Relaxed structures from a DFT study of interstitial H near the interface of amorphous HfO2 on amorphous SiO2

They can include metastable forms and reference structures, such as a clean host or a free molecule. Learned potentials proposed many of the starting structures, and made any amorphous part.

A periodic cell (HHf40O150Si35, charge +2, net moment 1 μB), relaxed in HSE06:
226
Lattice="11 0 0 0 11 0 0 0 24.3671" pbc="T T T"
O 6.98 3.662 0.098
Hf 8.018 7.38 0.13
Si 7.984 2.389 0.2
Hf 3.276 10.738 0.229
O 1.151 3.294 0.549
O 0.839 8.616 0.489
Hf 4.358 7.633 0.825
O 7.08 1.255 1.007
O 9.273 2.852 1.111
Hf 10.561 4.648 1.124
O 6.25 8.082 1.222
Hf 10.751 10.209 1.172
O 1.526 0.232 1.306
O 9.04 8.756 1.387
O 8.713 5.887 1.52
Hf 7.269 10.111 1.503
O 3.437 9.309 1.831
O 3.953 0.904 1.88
O 9.16 0.175 2.033
Hf 2.195 2.066 1.993
O 0.638 5.862 2.291
O 3.472 6.762 2.421
O 4.122 3.433 2.607
Hf 5.613 1.974 2.744
O 0.209 9.105 2.927
O 5.805 10.806 2.944
O 0.235 1.704 2.957
O 7.344 3.052 3.026
Hf 9.136 1.932 3.125
Hf 7.916 5.035 3.246
Hf 1.62 7.628 3.172
O 9.789 4.147 3.255
O 7.553 9.162 3.304
O 1.389 3.38 3.389
Hf 9.352 8.316 3.431
Hf 3.689 10.461 3.498
Hf 4.089 5.268 3.634
O 6.029 5.623 3.633
O 2.522 1.04 3.928
Hf 0.341 5.026 4.327
O 8.117 0.615 4.357
O 8.403 6.698 4.373
O 10.952 7.128 4.413
O 2.757 8.742 4.423
H 3.433 3.161 4.491
O 2.214 5.936 4.515
O 5.293 1.713 4.66
Hf 6.637 10.078 4.859
Hf 1.081 1.933 5.061
O 9.961 2.285 5.168
O 3.787 3.764 5.166
O 4.648 10.185 5.22
O 9.291 9.115 5.309
O 6.075 8.141 5.434
O 7.646 4.458 5.479
O 4.486 6.114 5.603
O 0.273 0.137 5.709
O 1.258 3.877 5.773
Hf 6.558 6.214 5.808
O 10.176 5.303 6.027
Hf 9.175 0.319 6.077
Hf 4.082 8.38 6.145
Hf 9.825 7.304 6.222
Hf 4.464 2.102 6.458
O 2.417 1.64 6.646
Hf 9.096 3.599 6.607
Hf 2.695 5.137 6.59
O 7.285 10.636 6.685
O 8.067 6.843 7.105
O 0.447 8.032 7.134
O 8.373 1.818 7.165
O 3.056 7.028 7.338
Hf 0.801 10.058 7.289
O 2.766 9.719 7.357
O 4.912 0.502 7.548
O 5.93 2.85 7.602
O 3.479 3.679 7.841
O 9.785 10.34 7.783
O 5.056 8.695 7.899
O 0.007 3.053 7.974
O 1.273 5.473 8.029
O 5.888 5.779 8.047
Hf 6.796 0.952 8.277
O 8.809 4.257 8.488
Hf 1.81 2.225 8.551
O 0.876 0.47 8.723
Hf 1.671 7.394 8.792
Hf 7.829 6.05 8.991
Hf 4.029 10.297 8.984
Hf 5.133 4.005 9.246
Hf 10.824 4.614 9.254
O 9.831 6.487 9.255
Hf 4.936 7.352 9.38
O 3.355 1.261 9.479
O 3.195 8.439 9.649
O 0.442 8.937 9.555
O 6.097 10.417 9.601
O 8.435 1.127 9.664
O 6.951 7.598 9.834
Hf 10.077 10.818 9.768
O 3.828 5.752 9.879
O 5.985 2.2 10.04
O 6.874 4.634 10.189
O 1.387 3.514 10.264
O 1.098 6.254 10.493
Hf 7.969 2.915 10.609
O 9.076 9.267 10.665
O 9.844 3.694 10.889
Hf 10.432 7.682 10.906
O 3.99 3.62 10.981
Hf 7.069 9.345 11.042
O 10.829 0.916 11.16
O 5.12 8.323 11.291
O 3.879 10.557 11.251
Hf 4.176 1.65 11.401
Hf 2.608 5.057 11.466
Hf 0.273 2.62 11.935
O 8.985 6.643 11.871
O 7.37 10.912 12.149
Si 4.184 9.293 12.22
O 2.367 1.888 12.348
O 7.84 2.452 12.461
O 0.375 7.91 12.576
O 5.429 1.547 12.881
O 1.061 4.358 12.968
O 3.522 5.9 12.983
O 7.283 8.203 12.972
O 2.946 8.689 13.047
Si 6.995 1.189 13.053
Si 8.414 7.039 13.31
O 5.251 9.736 13.386
O 0.337 1.924 13.8
Si 1.859 1.429 13.864
O 1.984 10.857 13.984
O 7.726 5.837 14.12
Si 0.077 7.625 14.13
Si 6.189 8.665 14.151
O 9.684 4.18 14.258
O 9.47 7.781 14.288
Si 0.275 4.587 14.435
Si 4.349 6.039 14.366
O 5.383 7.308 14.392
Si 2.315 9.361 14.401
O 7.419 0.913 14.575
O 5.084 4.61 14.59
O 0.473 6.165 14.642
O 2.817 2.157 14.908
O 0.971 8.675 14.95
Si 8.418 4.76 15.125
O 7.075 9.379 15.289
O 3.398 9.335 15.591
O 7.24 3.803 15.719
O 3.504 6.303 15.736
Si 7.665 10.856 15.747
O 0.733 3.912 15.821
Si 5.626 3.913 15.958
O 9.21 10.947 16.235
O 4.963 2.466 16.273
Si 3.417 2.016 16.403
O 9.111 5.482 16.386
O 0.316 1.471 16.838
O 3.122 0.537 16.945
O 6.813 0.271 17.04
Si 0.916 2.974 17.123
Si 3.362 9.963 17.08
O 5.102 4.836 17.2
Si 4.245 6.223 17.187
Si 10.023 0.684 17.435
O 2.516 2.948 17.374
O 5.377 7.356 17.419
O 4.763 9.824 17.791
Si 8.952 5.729 17.964
O 2.353 9.107 18.003
Si 6.176 10.384 18.204
O 9.178 1.815 18.261
O 3.15 6.524 18.338
O 7.663 6.579 18.271
O 0.184 3.484 18.481
O 10.236 6.545 18.48
Si 6.47 7.547 18.593
O 7.039 9.062 18.561
O 10.393 10.573 18.554
O 8.736 4.344 18.751
Si 9.712 3.118 19.071
Si 2.61 7.892 19.051
O 6.015 0.307 19.495
O 1.237 7.555 19.762
Si 10.685 7.225 19.859
O 5.901 7.155 20.063
Si 9.922 10.205 20.056
O 3.631 8.395 20.227
O 9.9 8.602 20.202
O 8.469 10.794 20.434
Si 7.059 0.531 20.677
O 9.684 2.906 20.697
O 7.224 2.115 20.838
O 10.425 6.175 21.081
Si 4.726 7.569 21.084
O 10.98 10.891 21.089
Si 8.375 2.881 21.652
O 3.95 6.286 21.698
O 6.365 10.966 22.013
O 7.816 4.341 22.059
O 5.424 8.48 22.269
O 1.02 7.497 22.547
Si 0.444 0.324 22.552
O 0.998 1.861 22.582
Si 10.632 6.594 22.624
O 5.19 4.224 22.672
O 2.59 4.115 22.782
Si 3.872 5.15 22.857
O 1.736 10.279 22.946
Si 6.128 9.749 22.996
O 8.56 2.077 23.077
Si 6.668 4.619 23.171
O 9.414 7.481 23.153
Si 1.933 2.825 23.504
Si 1.617 8.646 23.46
O 6.753 6.142 23.631
O 10.742 5.366 23.691
O 10.42 10.973 23.726
O 3.2 8.621 23.796
O 7.485 9.38 23.818
O 3.013 1.817 24.197
O 5.218 10.304 24.243
O 3.923 5.933 24.267

A periodic cell (HHf40O150Si35, charge +1), relaxed in HSE06:
226
Lattice="11 0 0 0 11 0 0 0 24.3671" pbc="T T T"
Hf 8.047 7.435 0.024
O 7.042 3.758 0.137
Si 7.96 2.396 0.198
Hf 3.312 10.758 0.228
O 1.204 3.266 0.541
O 0.767 8.755 0.515
O 6.986 1.296 0.944
Hf 4.321 7.595 0.906
O 9.28 2.831 1.079
Hf 10.637 4.62 1.076
O 6.237 8.019 1.197
O 1.642 0.248 1.3
O 8.762 5.842 1.284
O 8.994 8.707 1.386
Hf 10.809 10.398 1.358
Hf 7.234 10.083 1.48
O 8.988 0.148 1.949
O 3.972 0.89 1.882
O 3.456 9.277 1.875
Hf 2.218 2.1 2.062
O 0.622 5.87 2.278
O 4.118 3.366 2.526
O 3.43 6.693 2.493
Hf 5.619 1.953 2.706
Hf 7.86 4.966 2.841
O 0.136 1.387 2.906
O 5.818 10.8 2.936
O 7.356 3.008 3
O 0.158 9.08 2.967
Hf 9.21 1.869 3.097
O 9.728 4.169 3.173
Hf 1.611 7.608 3.245
O 7.526 9.133 3.297
O 1.46 3.458 3.397
Hf 9.303 8.235 3.387
Hf 3.697 10.45 3.499
O 5.984 5.358 3.621
Hf 3.971 5.065 3.694
O 2.534 1.019 3.925
O 8.23 6.514 4.14
Hf 0.303 4.979 4.292
O 8.168 0.57 4.35
O 10.862 7.085 4.415
O 2.728 8.755 4.462
O 5.324 1.703 4.639
O 2.135 5.956 4.601
Hf 6.648 10.107 4.839
Hf 1.084 1.952 4.969
O 9.976 2.3 5.15
O 4.655 10.173 5.217
O 3.764 3.853 5.325
O 9.223 9.01 5.294
O 6.126 8.186 5.422
O 4.51 6.262 5.521
Hf 6.58 6.252 5.532
O 0.252 0.142 5.681
O 1.121 3.862 5.827
O 7.505 4.319 5.994
O 10.041 5.311 5.958
Hf 9.169 0.329 6.08
Hf 4.112 8.352 6.134
Hf 4.369 2.16 6.332
Hf 9.85 7.324 6.27
H 6.845 3.718 6.423
O 2.351 1.641 6.637
Hf 2.667 5.133 6.586
O 7.277 10.67 6.682
Hf 9.4 3.54 6.76
O 8.018 6.837 7.002
O 0.479 8.06 7.131
O 8.387 1.849 7.154
Hf 0.827 10.105 7.257
O 3.091 6.998 7.381
O 2.772 9.712 7.358
O 4.864 0.566 7.547
O 5.875 2.898 7.515
O 9.79 10.3 7.753
O 3.381 3.677 7.944
O 5.061 8.704 7.898
O 1.197 5.504 8.031
O 10.982 3.085 8.079
O 5.777 5.772 8.147
Hf 6.749 0.995 8.231
Hf 1.834 2.255 8.564
O 8.848 4.259 8.596
O 0.838 0.501 8.695
Hf 1.675 7.413 8.797
Hf 7.763 6.035 8.879
Hf 4.036 10.311 8.954
Hf 5.089 4.03 9.242
O 9.777 6.54 9.239
Hf 10.823 4.699 9.373
Hf 4.916 7.346 9.368
O 3.307 1.251 9.513
O 8.427 1.152 9.63
O 0.441 8.949 9.567
O 6.104 10.438 9.566
O 3.189 8.463 9.656
Hf 10.062 10.84 9.732
O 6.954 7.584 9.809
O 3.758 5.784 9.931
O 5.962 2.216 9.991
O 6.859 4.633 10.176
O 1.39 3.537 10.314
O 1.042 6.256 10.507
Hf 7.981 2.949 10.569
O 9.06 9.292 10.642
Hf 10.401 7.716 10.895
O 3.995 3.634 11.017
O 9.849 3.71 10.964
Hf 7.055 9.346 10.994
O 10.82 0.914 11.148
O 5.131 8.326 11.29
O 3.91 10.568 11.254
Hf 4.186 1.657 11.399
Hf 2.603 5.057 11.488
Hf 0.274 2.603 11.947
O 9.001 6.649 11.899
O 7.344 10.892 12.138
Si 4.193 9.298 12.212
O 2.375 1.88 12.357
O 7.837 2.44 12.42
O 0.357 7.94 12.571
O 5.436 1.55 12.886
Si 7.003 1.185 13.031
O 1.059 4.344 12.996
O 3.516 5.905 13.012
O 7.28 8.205 12.973
O 2.942 8.691 13.022
Si 8.414 7.051 13.323
O 5.236 9.733 13.404
O 0.341 1.904 13.814
Si 1.868 1.426 13.868
O 1.998 10.857 13.997
O 7.733 5.847 14.143
Si 0.068 7.635 14.12
Si 6.192 8.671 14.149
O 9.678 4.165 14.281
O 9.464 7.801 14.307
Si 0.268 4.587 14.446
Si 4.354 6.046 14.382
O 5.391 7.311 14.415
Si 2.319 9.352 14.383
O 7.454 0.911 14.555
O 5.091 4.616 14.608
O 0.451 6.17 14.635
O 2.819 2.17 14.912
O 0.98 8.667 14.945
Si 8.421 4.763 15.14
O 7.08 9.389 15.29
O 3.407 9.321 15.569
O 7.243 3.811 15.743
Si 7.684 10.862 15.737
O 0.73 3.919 15.839
O 3.505 6.302 15.753
Si 5.628 3.916 15.974
O 4.965 2.467 16.285
O 9.226 10.941 16.252
Si 3.417 2.018 16.403
O 9.127 5.48 16.398
O 3.12 0.534 16.928
O 0.319 1.47 16.862
O 6.842 0.287 17.037
Si 3.377 9.962 17.049
Si 0.916 2.976 17.135
O 5.098 4.833 17.219
Si 4.236 6.217 17.205
O 2.518 2.945 17.383
Si 10.02 0.692 17.458
O 5.356 7.355 17.455
O 4.789 9.834 17.733
Si 8.962 5.748 17.97
O 2.38 9.109 17.982
O 9.166 1.842 18.249
Si 6.187 10.393 18.187
O 3.124 6.511 18.343
O 7.661 6.59 18.25
O 0.188 3.488 18.495
O 10.238 6.579 18.479
Si 6.472 7.552 18.605
O 7.038 9.069 18.561
O 10.38 10.611 18.612
O 8.75 4.372 18.776
Si 2.619 7.901 19.04
Si 9.711 3.13 19.078
O 5.99 0.309 19.478
O 1.235 7.629 19.752
Si 10.696 7.254 19.859
O 5.928 7.154 20.081
Si 9.892 10.219 20.107
O 3.656 8.386 20.202
O 9.88 8.61 20.218
O 8.42 10.787 20.449
Si 7.017 0.542 20.676
O 9.67 2.892 20.698
O 7.201 2.127 20.806
O 10.511 6.174 21.061
Si 4.735 7.568 21.087
O 10.905 10.892 21.183
Si 8.35 2.879 21.64
O 3.972 6.279 21.7
O 6.302 -0.001 22.01
O 7.817 4.346 22.041
O 5.396 8.516 22.25
Si 0.443 0.349 22.621
O 1.019 1.88 22.566
Si 10.711 6.588 22.61
O 1.067 7.526 22.593
O 5.212 4.218 22.696
O 2.616 4.112 22.768
Si 3.891 5.147 22.867
O 1.746 10.304 22.946
Si 6.113 9.764 22.989
O 8.496 2.074 23.062
O 9.463 7.458 23.084
Si 6.688 4.656 23.165
Si 1.989 2.804 23.49
O 6.753 6.194 23.548
Si 1.593 8.702 23.525
O 10.843 5.349 23.651
O 7.497 9.385 23.753
O 10.473 0.082 23.855
O 3.18 8.63 23.866
O 3.09 1.797 24.124
O 3.921 5.923 24.278
O 5.269 10.288 24.289

A periodic cell (HHf40O150Si35, charge +1), relaxed in HSE06:
226
Lattice="11 0 0 0 11 0 0 0 24.3671" pbc="T T T"
O 7.018 3.707 0.088
Hf 8.023 7.39 0.087
Si 7.967 2.383 0.183
Hf 3.325 10.762 0.214
O 1.196 3.272 0.546
O 0.804 8.751 0.563
O 7.007 1.279 0.947
Hf 4.32 7.585 0.892
O 9.285 2.816 1.071
Hf 10.607 4.607 1.099
O 6.229 8.018 1.205
O 1.668 0.251 1.304
O 8.711 5.831 1.416
O 8.992 8.704 1.397
Hf 10.832 10.417 1.377
Hf 7.241 10.086 1.474
O 3.992 0.901 1.864
O 3.471 9.279 1.853
O 9.001 0.137 1.962
Hf 2.241 2.112 2.047
O 0.63 5.861 2.273
O 4.141 3.381 2.529
O 3.429 6.696 2.482
Hf 5.638 1.963 2.704
O 0.151 1.378 2.889
O 5.816 10.819 2.944
O 7.367 3.021 2.989
O 0.163 9.11 2.984
Hf 9.224 1.868 3.086
Hf 7.897 4.981 3.061
O 9.776 4.132 3.196
Hf 1.601 7.619 3.213
O 7.51 9.144 3.3
O 1.494 3.454 3.403
Hf 9.299 8.273 3.392
Hf 3.702 10.448 3.475
Hf 3.976 5.08 3.693
O 5.98 5.412 3.681
O 2.566 1.029 3.914
O 8.161 0.588 4.344
Hf 0.341 4.981 4.287
O 8.267 6.61 4.265
O 10.873 7.095 4.387
O 2.728 8.758 4.439
O 2.148 5.965 4.596
O 5.389 1.762 4.661
Hf 6.644 10.125 4.839
Hf 1.111 1.943 4.963
O 10.005 2.268 5.144
O 4.65 10.189 5.204
O 3.781 3.872 5.329
O 9.235 9.062 5.299
O 6.115 8.193 5.434
H 7.034 3.558 5.578
O 7.655 4.298 5.577
O 4.473 6.287 5.554
Hf 6.533 6.28 5.628
O 0.275 0.134 5.68
O 1.132 3.853 5.829
O 10.087 5.316 5.958
Hf 9.182 0.33 6.061
Hf 4.081 8.377 6.13
Hf 9.829 7.319 6.221
Hf 4.39 2.181 6.343
O 2.37 1.647 6.635
Hf 2.678 5.146 6.587
Hf 9.461 3.531 6.74
O 7.284 10.681 6.68
O 8.032 6.79 7.022
O 8.384 1.875 7.117
O 0.449 8.05 7.126
O 2.764 9.712 7.349
Hf 0.815 10.093 7.259
O 3.088 7.011 7.399
O 4.872 0.564 7.535
O 5.875 2.897 7.542
O 9.787 10.33 7.757
O 3.387 3.688 7.941
O 5.058 8.717 7.886
O 1.2 5.505 8.032
O 10.994 3.073 8.075
O 5.811 5.777 8.091
Hf 6.758 1.012 8.215
O 8.856 4.281 8.53
Hf 1.848 2.248 8.557
O 0.855 0.495 8.698
Hf 1.662 7.418 8.796
Hf 7.781 6.038 8.914
Hf 4.043 10.319 8.948
Hf 5.105 4.019 9.224
O 9.781 6.532 9.278
Hf 4.911 7.354 9.35
Hf 10.829 4.7 9.365
O 3.325 1.26 9.508
O 8.431 1.161 9.617
O 3.186 8.468 9.65
O 0.432 8.955 9.564
O 6.105 10.448 9.563
Hf 10.067 10.843 9.733
O 6.944 7.597 9.8
O 3.786 5.778 9.92
O 5.971 2.216 10.009
O 6.872 4.632 10.166
O 1.392 3.541 10.309
O 1.055 6.263 10.506
Hf 7.973 2.932 10.582
O 9.059 9.297 10.646
O 9.842 3.71 10.943
Hf 10.403 7.724 10.908
O 4 3.632 11.004
Hf 7.049 9.355 10.99
O 10.815 0.925 11.147
O 5.127 8.33 11.279
O 3.908 10.572 11.251
Hf 4.191 1.66 11.401
Hf 2.615 5.059 11.475
Hf 0.275 2.615 11.942
O 8.999 6.656 11.906
O 7.342 10.9 12.137
Si 4.189 9.299 12.206
O 2.376 1.885 12.352
O 7.839 2.441 12.434
O 0.361 7.941 12.58
O 5.435 1.555 12.896
Si 7 1.184 13.042
O 1.055 4.352 12.99
O 3.519 5.901 13.007
O 7.278 8.21 12.974
O 2.941 8.692 13.021
Si 8.413 7.059 13.33
O 5.235 9.734 13.397
O 0.341 1.91 13.806
Si 1.867 1.427 13.862
O 1.992 10.857 13.987
Si 0.068 7.637 14.129
Si 6.186 8.671 14.148
O 7.732 5.855 14.151
O 9.676 4.171 14.279
O 9.465 7.809 14.312
Si 0.267 4.59 14.443
Si 4.352 6.043 14.38
O 5.385 7.311 14.41
Si 2.318 9.355 14.381
O 7.452 0.906 14.563
O 5.092 4.615 14.607
O 0.45 6.172 14.642
O 2.82 2.162 14.909
O 0.982 8.67 14.951
Si 8.421 4.768 15.144
O 7.072 9.385 15.292
O 3.406 9.326 15.568
O 7.243 3.814 15.744
Si 7.68 10.855 15.745
O 0.732 3.915 15.831
O 3.504 6.299 15.75
Si 5.627 3.914 15.973
O 4.965 2.464 16.28
O 9.223 10.928 16.257
Si 3.418 2.014 16.401
O 9.13 5.481 16.403
O 3.121 0.531 16.933
O 0.319 1.465 16.852
O 6.836 0.279 17.043
Si 0.916 2.971 17.127
Si 3.372 9.958 17.052
O 5.093 4.827 17.218
Si 4.235 6.214 17.203
O 2.517 2.942 17.377
O 5.361 7.347 17.448
Si 10.024 0.684 17.456
O 4.783 9.824 17.739
Si 8.964 5.742 17.977
O 2.37 9.104 17.982
O 9.168 1.832 18.243
Si 6.181 10.384 18.193
O 3.125 6.511 18.342
O 7.665 6.585 18.258
O 0.186 3.483 18.486
O 10.241 6.564 18.496
Si 6.47 7.544 18.605
O 7.035 9.06 18.563
O 10.398 10.609 18.611
O 8.746 4.36 18.77
Si 2.616 7.898 19.043
Si 9.71 3.121 19.072
O 5.985 0.297 19.487
O 1.24 7.61 19.767
Si 10.698 7.245 19.875
O 5.919 7.143 20.078
Si 9.902 10.215 20.104
O 3.657 8.393 20.198
O 9.888 8.608 20.217
O 8.428 10.782 20.43
Si 7.025 0.53 20.675
O 9.675 2.884 20.69
O 7.206 2.114 20.805
O 10.492 6.179 21.085
Si 4.729 7.566 21.084
O 10.906 10.888 21.188
Si 8.357 2.869 21.635
O 3.95 6.285 21.693
O 7.813 4.336 22.023
O 6.331 10.977 22.014
O 5.4 8.503 22.251
Si 0.439 0.342 22.629
O 1.009 1.875 22.575
Si 10.672 6.591 22.638
O 1.031 7.526 22.628
O 5.197 4.22 22.661
O 2.596 4.115 22.761
Si 3.877 5.145 22.853
Si 6.128 9.744 22.992
O 1.741 10.297 22.959
O 8.522 2.06 23.051
Si 6.677 4.634 23.146
O 9.424 7.452 23.122
Si 1.974 2.811 23.491
Si 1.591 8.696 23.548
O 6.75 6.164 23.562
O 10.787 5.346 23.677
O 7.497 9.355 23.772
O 10.475 0.066 23.865
O 3.185 8.623 23.852
O 3.084 1.811 24.126
O 3.914 5.913 24.267
O 5.278 10.287 24.28

A periodic cell (HHf40O150Si35, net moment 1 μB), relaxed in HSE06:
226
Lattice="11 0 0 0 11 0 0 0 24.3671" pbc="T T T"
O 7.005 3.676 0.06
Hf 8.022 7.347 0.145
Si 7.966 2.366 0.174
Hf 3.337 10.774 0.209
O 1.208 3.27 0.551
O 0.811 8.769 0.571
O 7.012 1.259 0.937
Hf 4.315 7.582 0.901
O 9.291 2.791 1.046
Hf 10.564 4.615 1.117
O 6.224 8.019 1.209
O 1.683 0.278 1.286
O 8.739 5.811 1.438
O 8.993 8.7 1.404
Hf 10.854 10.447 1.385
Hf 7.249 10.085 1.474
O 3.48 9.286 1.843
O 4.002 0.906 1.851
O 9.014 0.134 1.965
Hf 2.267 2.138 2.052
O 0.625 5.862 2.276
O 4.132 3.365 2.533
O 3.398 6.7 2.472
Hf 5.647 1.974 2.709
O 0.165 1.372 2.887
O 7.38 3.011 2.972
O 0.191 9.15 2.99
O 5.809 10.832 2.951
Hf 9.233 1.875 3.077
O 9.833 4.069 3.171
Hf 7.913 4.98 3.187
Hf 1.596 7.626 3.222
O 7.513 9.173 3.303
O 1.527 3.461 3.423
Hf 9.32 8.335 3.402
O 5.933 5.455 3.542
Hf 3.701 10.45 3.472
Hf 3.969 5.097 3.699
O 2.58 1.036 3.911
O 8.161 0.603 4.342
Hf 0.333 4.994 4.272
O 8.334 6.708 4.305
O 10.882 7.123 4.385
O 2.743 8.758 4.435
O 2.129 5.971 4.608
O 5.42 1.8 4.676
Hf 6.626 10.144 4.844
Hf 1.121 1.951 4.956
O 10.014 2.248 5.143
O 4.628 10.227 5.215
O 3.76 3.871 5.342
O 9.244 9.116 5.32
O 6.089 8.241 5.407
H 7.092 3.514 5.453
O 7.704 4.262 5.458
O 4.446 6.31 5.498
Hf 6.571 6.278 5.489
O 0.287 0.137 5.679
O 1.093 3.852 5.841
O 10.072 5.325 5.936
Hf 9.185 0.338 6.05
Hf 4.115 8.365 6.117
Hf 9.778 7.322 6.197
Hf 4.404 2.201 6.349
O 2.38 1.659 6.635
Hf 2.675 5.157 6.576
Hf 9.508 3.526 6.729
O 7.28 10.703 6.685
O 7.996 6.746 7.015
O 8.395 1.892 7.118
O 0.417 8.038 7.129
Hf 0.804 10.077 7.246
O 3.113 7 7.423
O 2.751 9.703 7.36
O 4.869 0.575 7.545
O 5.879 2.902 7.575
O 9.784 10.344 7.761
O 5.054 8.725 7.904
O 3.382 3.697 7.956
O 1.187 5.509 8.034
O 10.998 3.063 8.098
Hf 6.764 1.015 8.212
O 5.757 5.756 8.202
Hf 1.853 2.244 8.549
O 8.868 4.294 8.501
O 0.865 0.482 8.694
Hf 1.658 7.42 8.788
Hf 7.753 6.016 8.906
Hf 4.032 10.317 8.939
Hf 5.092 4.02 9.248
O 9.749 6.525 9.31
Hf 10.819 4.708 9.369
Hf 4.896 7.352 9.355
O 3.321 1.266 9.52
O 8.427 1.147 9.623
O 0.416 8.951 9.573
O 6.105 10.449 9.566
O 3.17 8.476 9.664
Hf 10.078 10.829 9.728
O 6.939 7.592 9.808
O 5.958 2.203 10.046
O 3.745 5.796 9.959
O 6.892 4.599 10.187
O 1.39 3.549 10.32
O 1.033 6.268 10.508
Hf 7.969 2.906 10.602
O 9.054 9.299 10.655
O 9.835 3.699 10.944
Hf 10.39 7.717 10.912
O 3.993 3.639 11.035
Hf 7.042 9.353 10.975
O 10.812 0.921 11.148
O 5.124 8.333 11.296
O 3.908 10.578 11.264
Hf 4.203 1.663 11.401
Hf 2.599 5.064 11.48
Hf 0.278 2.612 11.931
O 8.997 6.654 11.939
Si 4.183 9.303 12.213
O 7.316 10.884 12.157
O 2.373 1.88 12.357
O 7.836 2.422 12.458
O 0.35 7.94 12.591
O 5.423 1.553 12.923
O 1.03 4.353 12.999
O 3.495 5.901 13.031
O 7.264 8.21 12.991
O 2.928 8.696 13.023
Si 6.985 1.172 13.057
Si 8.403 7.068 13.352
O 5.211 9.733 13.424
O 0.335 1.913 13.806
Si 1.858 1.427 13.86
O 1.971 10.856 14.005
Si 0.054 7.637 14.136
O 7.722 5.867 14.181
Si 6.171 8.669 14.158
O 9.655 4.164 14.297
O 9.454 7.823 14.334
Si 0.246 4.586 14.446
Si 4.335 6.042 14.392
O 5.37 7.308 14.427
Si 2.306 9.353 14.383
O 7.44 0.897 14.581
O 5.08 4.616 14.623
O 0.422 6.168 14.654
O 2.811 2.156 14.915
O 0.976 8.661 14.962
Si 8.41 4.771 15.162
O 7.055 9.377 15.311
O 3.392 9.323 15.573
O 7.231 3.818 15.765
O 0.722 3.915 15.835
O 3.49 6.294 15.768
Si 7.672 10.844 15.758
Si 5.615 3.913 15.986
O 4.956 2.46 16.291
O 9.218 10.915 16.263
Si 3.408 2.009 16.405
O 9.129 5.479 16.419
O 0.312 1.462 16.848
O 3.114 0.528 16.944
O 6.84 0.272 17.064
Si 0.906 2.969 17.126
Si 3.364 9.954 17.055
O 5.078 4.82 17.236
Si 4.224 6.209 17.216
O 2.507 2.939 17.38
Si 10.02 0.68 17.455
O 5.355 7.338 17.456
O 4.78 9.818 17.732
Si 8.962 5.741 17.991
O 2.366 9.102 17.991
O 9.161 1.831 18.235
Si 6.173 10.376 18.205
O 7.662 6.583 18.267
O 3.117 6.51 18.356
O 0.177 3.478 18.486
O 10.238 6.563 18.513
Si 6.461 7.534 18.616
O 7.022 9.051 18.578
O 10.404 10.612 18.612
O 8.739 4.357 18.778
Si 9.703 3.115 19.073
Si 2.612 7.9 19.056
O 5.968 0.283 19.5
O 1.236 7.613 19.779
Si 10.693 7.248 19.893
O 5.907 7.126 20.082
Si 9.904 10.222 20.106
O 3.66 8.398 20.2
O 9.885 8.615 20.219
O 8.426 10.788 20.409
Si 7.021 0.524 20.678
O 9.669 2.872 20.686
O 7.198 2.11 20.792
O 10.481 6.186 21.1
Si 4.724 7.564 21.094
O 10.904 10.897 21.188
Si 8.348 2.862 21.632
O 3.932 6.29 21.692
O 7.805 4.33 22.011
O 6.349 10.963 22.02
O 5.407 8.5 22.246
Si 0.441 0.347 22.633
O 1.007 1.88 22.574
O 5.191 4.227 22.641
O 1.008 7.539 22.638
Si 10.657 6.59 22.66
O 2.59 4.118 22.753
Si 3.869 5.146 22.853
O 8.514 2.041 23.035
Si 6.145 9.729 23.003
O 1.742 10.299 22.951
Si 6.671 4.626 23.141
O 9.401 7.435 23.146
Si 1.975 2.814 23.497
O 6.748 6.152 23.567
Si 1.591 8.702 23.554
O 10.79 5.334 23.675
O 3.186 8.619 23.846
O 7.506 9.336 23.783
O 10.475 0.069 23.863
O 3.105 1.814 24.091
O 3.912 5.912 24.265
O 5.284 10.284 24.273
